Relaxed structures from a DFT study of SiBrCl2 adsorbed on Si-terminated tetragonal WSi2(112)

They can include metastable forms and reference structures, such as a clean host or a free molecule. Learned potentials proposed many of the starting structures, and made any amorphous part.

A slab (BrCl2Si61W24), relaxed in rev-vdW-DF2 with the first 48 atoms held:
88
Lattice="12.8777 0 0 -3.2607 9.6582 0 0 0 25" pbc="T T F"
Si 3.079 3.092 6
Si 9.518 3.092 6
Si -0.154 6.311 6
Si 6.285 6.311 6
Si 3.051 9.531 6
Si 9.49 9.531 6
Si 5.51 2.3 6.67
Si 11.949 2.3 6.67
Si 2.276 5.519 6.67
Si 8.715 5.519 6.67
Si -0.957 8.739 6.67
Si 5.482 8.739 6.67
W 1.479 1.485 7.322
W 7.918 1.485 7.322
W 4.685 4.705 7.322
W 11.124 4.705 7.322
W 1.451 7.924 7.322
W 7.89 7.924 7.322
Si 3.887 0.671 7.973
Si 10.326 0.671 7.973
Si 0.654 3.89 7.973
Si 7.093 3.89 7.973
Si 3.86 7.109 7.973
Si 10.299 7.109 7.973
Si 3.085 3.098 8.643
Si 9.524 3.098 8.643
Si -0.148 6.317 8.643
Si 6.29 6.317 8.643
Si 3.057 9.537 8.643
Si 9.496 9.537 8.643
W 5.493 2.283 9.294
W 11.932 2.283 9.294
W 2.26 5.503 9.294
W 8.699 5.503 9.294
W -0.973 8.722 9.294
W 5.465 8.722 9.294
Si 1.462 1.468 9.946
Si 7.901 1.468 9.946
Si 4.668 4.688 9.946
Si 11.107 4.688 9.946
Si 1.435 7.907 9.946
Si 7.874 7.907 9.946
Si 3.893 0.676 10.616
Si 10.332 0.676 10.616
Si 0.66 3.896 10.616
Si 7.099 3.896 10.616
Si 3.866 7.115 10.616
Si 10.304 7.115 10.616
W 3.086 3.086 11.264
W 9.516 3.09 11.274
W -0.16 6.314 11.269
W 6.284 6.309 11.272
W 3.047 9.528 11.273
W 9.491 9.53 11.277
Si 5.5 2.3 11.879
Si 11.945 2.3 11.867
Si 2.278 5.519 11.874
Si 8.711 5.517 11.876
Si -0.964 8.737 11.878
Si 5.472 8.736 11.876
Si 1.463 1.466 12.771
Si 7.902 1.454 12.762
Si 4.669 4.672 12.766
Si 11.116 4.669 12.772
Si 1.435 7.89 12.754
Si 7.877 7.891 12.758
W 3.911 0.699 13.18
W 10.349 0.698 13.17
W 0.685 3.916 13.153
W 7.125 3.921 13.18
W 3.888 7.14 13.185
W 10.329 7.142 13.187
Si 3.078 3.048 13.887
Si 9.537 3.034 13.894
Si -0.149 6.25 13.892
Si 6.29 6.264 13.889
Si 3.055 9.484 13.89
Si 9.476 9.494 13.89
Si -0.723 2.194 14.442
Si 5.712 2.208 14.379
Si 2.422 5.444 14.363
Si 8.927 5.421 14.372
Si -0.756 8.644 14.375
Si 5.703 8.647 14.368
Si -0.675 2.3 16.779
Cl 1.299 2.225 17.407
Br 11.33 4.255 17.451
Cl 11.194 0.768 17.73

A slab (BrCl2Si61W24), relaxed in rev-vdW-DF2 with the first 48 atoms held:
88
Lattice="12.8777 0 0 -3.2607 9.6582 0 0 0 25" pbc="T T F"
Si 3.079 3.092 6
Si 9.518 3.092 6
Si -0.154 6.311 6
Si 6.285 6.311 6
Si 3.051 9.531 6
Si 9.49 9.531 6
Si 5.51 2.3 6.67
Si 11.949 2.3 6.67
Si 2.276 5.519 6.67
Si 8.715 5.519 6.67
Si -0.957 8.739 6.67
Si 5.482 8.739 6.67
W 1.479 1.485 7.322
W 7.918 1.485 7.322
W 4.685 4.705 7.322
W 11.124 4.705 7.322
W 1.451 7.924 7.322
W 7.89 7.924 7.322
Si 3.887 0.671 7.973
Si 10.326 0.671 7.973
Si 0.654 3.89 7.973
Si 7.093 3.89 7.973
Si 3.86 7.109 7.973
Si 10.299 7.109 7.973
Si 3.085 3.098 8.643
Si 9.524 3.098 8.643
Si -0.148 6.317 8.643
Si 6.29 6.317 8.643
Si 3.057 9.537 8.643
Si 9.496 9.537 8.643
W 5.493 2.283 9.294
W 11.932 2.283 9.294
W 2.26 5.503 9.294
W 8.699 5.503 9.294
W -0.973 8.722 9.294
W 5.465 8.722 9.294
Si 1.462 1.468 9.946
Si 7.901 1.468 9.946
Si 4.668 4.688 9.946
Si 11.107 4.688 9.946
Si 1.435 7.907 9.946
Si 7.874 7.907 9.946
Si 3.893 0.676 10.616
Si 10.332 0.676 10.616
Si 0.66 3.896 10.616
Si 7.099 3.896 10.616
Si 3.866 7.115 10.616
Si 10.304 7.115 10.616
W 3.073 3.095 11.269
W 9.517 3.089 11.272
W -0.154 6.31 11.276
W 6.281 6.309 11.272
W 3.058 9.525 11.264
W 9.489 9.529 11.276
Si 5.511 2.3 11.874
Si 11.944 2.298 11.877
Si 2.269 5.518 11.877
Si 8.705 5.517 11.876
Si -0.96 8.739 11.867
Si 5.473 8.738 11.879
Si 1.471 1.451 12.77
Si 7.902 1.452 12.765
Si 4.668 4.671 12.755
Si 11.111 4.672 12.757
Si 1.435 7.905 12.772
Si 7.874 7.892 12.764
W 3.917 0.697 13.152
W 10.357 0.701 13.18
W 0.684 3.923 13.187
W 7.121 3.92 13.185
W 3.883 7.138 13.179
W 10.321 7.137 13.17
Si 3.084 3.032 13.891
Si 9.523 3.045 13.889
Si -0.168 6.277 13.889
Si 6.288 6.266 13.89
Si 3.048 9.486 13.889
Si 9.508 9.473 13.896
Si -0.721 2.203 14.373
Si 5.657 2.223 14.363
Si 2.474 5.428 14.375
Si 8.936 5.428 14.368
Si -0.754 8.637 14.443
Si 5.679 8.649 14.38
Si -0.691 8.713 16.78
Br 1.453 8.552 17.423
Cl 1.825 0.866 17.453
Cl -1.746 7.202 17.714

A slab (BrCl2Si61W24), relaxed in rev-vdW-DF2 with the first 48 atoms held:
88
Lattice="12.8777 0 0 -3.2607 9.6582 0 0 0 25" pbc="T T F"
Si 3.079 3.092 6
Si 9.518 3.092 6
Si -0.154 6.311 6
Si 6.285 6.311 6
Si 3.051 9.531 6
Si 9.49 9.531 6
Si 5.51 2.3 6.67
Si 11.949 2.3 6.67
Si 2.276 5.519 6.67
Si 8.715 5.519 6.67
Si -0.957 8.739 6.67
Si 5.482 8.739 6.67
W 1.479 1.485 7.322
W 7.918 1.485 7.322
W 4.685 4.705 7.322
W 11.124 4.705 7.322
W 1.451 7.924 7.322
W 7.89 7.924 7.322
Si 3.887 0.671 7.973
Si 10.326 0.671 7.973
Si 0.654 3.89 7.973
Si 7.093 3.89 7.973
Si 3.86 7.109 7.973
Si 10.299 7.109 7.973
Si 3.085 3.098 8.643
Si 9.524 3.098 8.643
Si -0.148 6.317 8.643
Si 6.29 6.317 8.643
Si 3.057 9.537 8.643
Si 9.496 9.537 8.643
W 5.493 2.283 9.294
W 11.932 2.283 9.294
W 2.26 5.503 9.294
W 8.699 5.503 9.294
W -0.973 8.722 9.294
W 5.465 8.722 9.294
Si 1.462 1.468 9.946
Si 7.901 1.468 9.946
Si 4.668 4.688 9.946
Si 11.107 4.688 9.946
Si 1.435 7.907 9.946
Si 7.874 7.907 9.946
Si 3.893 0.676 10.616
Si 10.332 0.676 10.616
Si 0.66 3.896 10.616
Si 7.099 3.896 10.616
Si 3.866 7.115 10.616
Si 10.304 7.115 10.616
W 3.086 3.068 11.283
W 9.511 3.082 11.273
W -0.157 6.316 11.273
W 6.281 6.305 11.278
W 3.032 9.531 11.312
W 9.486 9.525 11.278
Si -0.988 8.755 11.846
Si 5.489 2.32 11.871
Si 11.945 2.292 11.879
Si 2.284 5.503 11.889
Si 8.709 5.522 11.873
Si 5.477 8.723 11.892
Si 7.962 1.453 12.662
Si 11.097 4.65 12.736
Si 1.451 7.874 12.719
Si 1.448 1.442 12.789
Si 4.693 4.677 12.766
Si 7.88 7.885 12.751
W 10.357 0.704 13.183
W 0.684 3.914 13.163
W 7.15 3.935 13.176
W 3.89 7.133 13.188
W 10.321 7.134 13.177
W 3.903 0.716 13.316
Si 9.537 3.035 13.901
Si 3.079 3.118 13.852
Si -0.155 6.179 13.861
Si 6.294 6.244 13.904
Si 3.048 9.407 13.93
Si 9.493 9.473 13.91
Si 6.049 2.071 14.324
Si -0.648 8.43 14.326
Si -0.701 2.198 14.391
Si 2.475 5.439 14.432
Si 8.979 5.399 14.367
Si 5.788 8.585 14.4
Si 3.6 0.979 15.759
Cl 2.055 1.979 16.755
Br -0.21 8.43 16.793
Cl 5.253 1.548 16.995

A slab (BrCl2Si61W24), relaxed in rev-vdW-DF2 with the first 48 atoms held:
88
Lattice="12.8777 0 0 -3.2607 9.6582 0 0 0 25" pbc="T T F"
Si 3.079 3.092 6
Si 9.518 3.092 6
Si -0.154 6.311 6
Si 6.285 6.311 6
Si 3.051 9.531 6
Si 9.49 9.531 6
Si 5.51 2.3 6.67
Si 11.949 2.3 6.67
Si 2.276 5.519 6.67
Si 8.715 5.519 6.67
Si -0.957 8.739 6.67
Si 5.482 8.739 6.67
W 1.479 1.485 7.322
W 7.918 1.485 7.322
W 4.685 4.705 7.322
W 11.124 4.705 7.322
W 1.451 7.924 7.322
W 7.89 7.924 7.322
Si 3.887 0.671 7.973
Si 10.326 0.671 7.973
Si 0.654 3.89 7.973
Si 7.093 3.89 7.973
Si 3.86 7.109 7.973
Si 10.299 7.109 7.973
Si 3.085 3.098 8.643
Si 9.524 3.098 8.643
Si -0.148 6.317 8.643
Si 6.29 6.317 8.643
Si 3.057 9.537 8.643
Si 9.496 9.537 8.643
W 5.493 2.283 9.294
W 11.932 2.283 9.294
W 2.26 5.503 9.294
W 8.699 5.503 9.294
W -0.973 8.722 9.294
W 5.465 8.722 9.294
Si 1.462 1.468 9.946
Si 7.901 1.468 9.946
Si 4.668 4.688 9.946
Si 11.107 4.688 9.946
Si 1.435 7.907 9.946
Si 7.874 7.907 9.946
Si 3.893 0.676 10.616
Si 10.332 0.676 10.616
Si 0.66 3.896 10.616
Si 7.099 3.896 10.616
Si 3.866 7.115 10.616
Si 10.304 7.115 10.616
W 3.086 3.086 11.264
W 9.516 3.09 11.276
W -0.16 6.314 11.269
W 6.284 6.309 11.272
W 3.047 9.528 11.272
W 9.491 9.529 11.276
Si 5.501 2.299 11.879
Si 11.945 2.3 11.868
Si 2.278 5.519 11.874
Si 8.711 5.517 11.877
Si -0.964 8.737 11.877
Si 5.472 8.737 11.876
Si 1.463 1.467 12.771
Si 7.902 1.453 12.764
Si 4.67 4.671 12.764
Si 11.116 4.67 12.771
Si 1.435 7.89 12.756
Si 7.877 7.891 12.757
W 3.911 0.7 13.179
W 10.349 0.698 13.17
W 0.685 3.917 13.152
W 7.124 3.921 13.18
W 3.888 7.14 13.185
W 10.329 7.143 13.187
Si 3.076 3.046 13.889
Si 9.537 3.034 13.896
Si -0.148 6.251 13.891
Si 6.29 6.263 13.889
Si 3.055 9.484 13.89
Si 9.476 9.495 13.888
Si -0.718 2.195 14.445
Si 5.708 2.209 14.379
Si 2.426 5.441 14.363
Si 8.925 5.422 14.373
Si -0.758 8.647 14.374
Si 5.704 8.647 14.367
Si -0.647 2.267 16.781
Br 1.501 2.131 17.416
Cl 11.466 4.067 17.463
Cl 11.201 0.739 17.714

A slab (BrCl2Si61W24), relaxed in rev-vdW-DF2 with the first 48 atoms held:
88
Lattice="12.8777 0 0 -3.2607 9.6582 0 0 0 25" pbc="T T F"
Si 3.079 3.092 6
Si 9.518 3.092 6
Si -0.154 6.311 6
Si 6.285 6.311 6
Si 3.051 9.531 6
Si 9.49 9.531 6
Si 5.51 2.3 6.67
Si 11.949 2.3 6.67
Si 2.276 5.519 6.67
Si 8.715 5.519 6.67
Si -0.957 8.739 6.67
Si 5.482 8.739 6.67
W 1.479 1.485 7.322
W 7.918 1.485 7.322
W 4.685 4.705 7.322
W 11.124 4.705 7.322
W 1.451 7.924 7.322
W 7.89 7.924 7.322
Si 3.887 0.671 7.973
Si 10.326 0.671 7.973
Si 0.654 3.89 7.973
Si 7.093 3.89 7.973
Si 3.86 7.109 7.973
Si 10.299 7.109 7.973
Si 3.085 3.098 8.643
Si 9.524 3.098 8.643
Si -0.148 6.317 8.643
Si 6.29 6.317 8.643
Si 3.057 9.537 8.643
Si 9.496 9.537 8.643
W 5.493 2.283 9.294
W 11.932 2.283 9.294
W 2.26 5.503 9.294
W 8.699 5.503 9.294
W -0.973 8.722 9.294
W 5.465 8.722 9.294
Si 1.462 1.468 9.946
Si 7.901 1.468 9.946
Si 4.668 4.688 9.946
Si 11.107 4.688 9.946
Si 1.435 7.907 9.946
Si 7.874 7.907 9.946
Si 3.893 0.676 10.616
Si 10.332 0.676 10.616
Si 0.66 3.896 10.616
Si 7.099 3.896 10.616
Si 3.866 7.115 10.616
Si 10.304 7.115 10.616
W 3.081 3.075 11.267
W 9.523 3.086 11.266
W -0.154 6.314 11.271
W 6.279 6.31 11.272
W 3.046 9.533 11.273
W 9.484 9.529 11.27
Si 11.94 2.303 11.877
Si 2.275 5.518 11.875
Si 8.716 5.523 11.865
Si -0.958 8.742 11.878
Si 5.474 8.731 11.875
Si 5.487 2.285 11.965
Si 7.932 1.478 12.675
Si 1.459 1.449 12.772
Si 4.68 4.66 12.772
Si 11.111 4.671 12.77
Si 1.435 7.889 12.788
Si 7.869 7.883 12.751
W 10.346 0.703 13.183
W 0.683 3.923 13.174
W 7.149 3.931 13.158
W 3.893 7.143 13.184
W 10.317 7.143 13.155
W 3.884 0.678 13.275
Si 9.527 3.042 13.89
Si 3.071 3.055 13.877
Si 6.288 6.24 13.897
Si -0.154 6.277 13.876
Si 3.06 9.488 13.87
Si 9.487 9.472 13.877
Si 8.922 5.441 14.34
Si -0.688 2.187 14.374
Si 2.494 5.421 14.375
Si 5.722 8.614 14.368
Si -0.845 8.609 14.507
Si 6.05 2.199 14.579
Si 4.391 1.104 15.75
Cl -1.214 8.447 16.575
Cl 2.066 9.351 17.003
Br 3.055 2.311 17.135
